Relaxed crystal structures

YSc2Te3 (P63/mmc), relaxed in r2SCAN:
{"group": "P6_3/mmc", "cell": {"a": 4.193, "c": 21.103}, "sites": [["Y", "2a", 0, 0, 0], ["Sc", "4f", "1/3", "2/3", 0.668], ["Te", "2b", 0, 0, 0.25], ["Te", "4f", "1/3", "2/3", 0.0892]]}

Sc2HfAs2Te (P63/mmc), relaxed in r2SCAN:
{"group": "P6_3/mmc", "cell": {"a": 3.939, "c": 19.284}, "sites": [["Hf", "2a", 0, 0, 0], ["Sc", "4f", "1/3", "2/3", 0.6497], ["Te", "2b", 0, 0, 0.25], ["As", "4f", "1/3", "2/3", 0.0782]]}

Sc2ZrTe3 (P63/mmc), relaxed in r2SCAN:
{"group": "P6_3/mmc", "cell": {"a": 4.143, "c": 20.483}, "sites": [["Zr", "2a", 0, 0, 0], ["Sc", "4f", "1/3", "2/3", 0.6647], ["Te", "2b", 0, 0, 0.25], ["Te", "4f", "1/3", "2/3", 0.0838]]}

Sc2ZrSb2Te (P63/mmc), relaxed in r2SCAN:
{"group": "P6_3/mmc", "cell": {"a": 4.165, "c": 20.225}, "sites": [["Zr", "2a", 0, 0, 0], ["Sc", "4f", "1/3", "2/3", 0.6588], ["Te", "2b", 0, 0, 0.25], ["Sb", "4f", "1/3", "2/3", 0.0827]]}

LuSc2Te3 (P63/mmc), relaxed in r2SCAN:
{"group": "P6_3/mmc", "cell": {"a": 4.148, "c": 21.036}, "sites": [["Lu", "2a", 0, 0, 0], ["Sc", "4f", "1/3", "2/3", 0.6675], ["Te", "2b", 0, 0, 0.25], ["Te", "4f", "1/3", "2/3", 0.0858]]}

YSc2Te3 (P63/mmc), relaxed in r2SCAN:
{"group": "P6_3/mmc", "cell": {"a": 4.141, "c": 21.701}, "sites": [["Y", "2b", 0, 0, 0.25], ["Sc", "4f", "1/3", "2/3", 0.0774], ["Te", "2a", 0, 0, 0], ["Te", "4f", "1/3", "2/3", 0.6577]]}

YSc2SbTe2 (P63/mmc), relaxed in r2SCAN:
{"group": "P6_3/mmc", "cell": {"a": 4.217, "c": 20.99}, "sites": [["Y", "2a", 0, 0, 0], ["Sc", "4f", "1/3", "2/3", 0.6704], ["Sb", "2b", 0, 0, 0.25], ["Te", "4f", "1/3", "2/3", 0.0894]]}
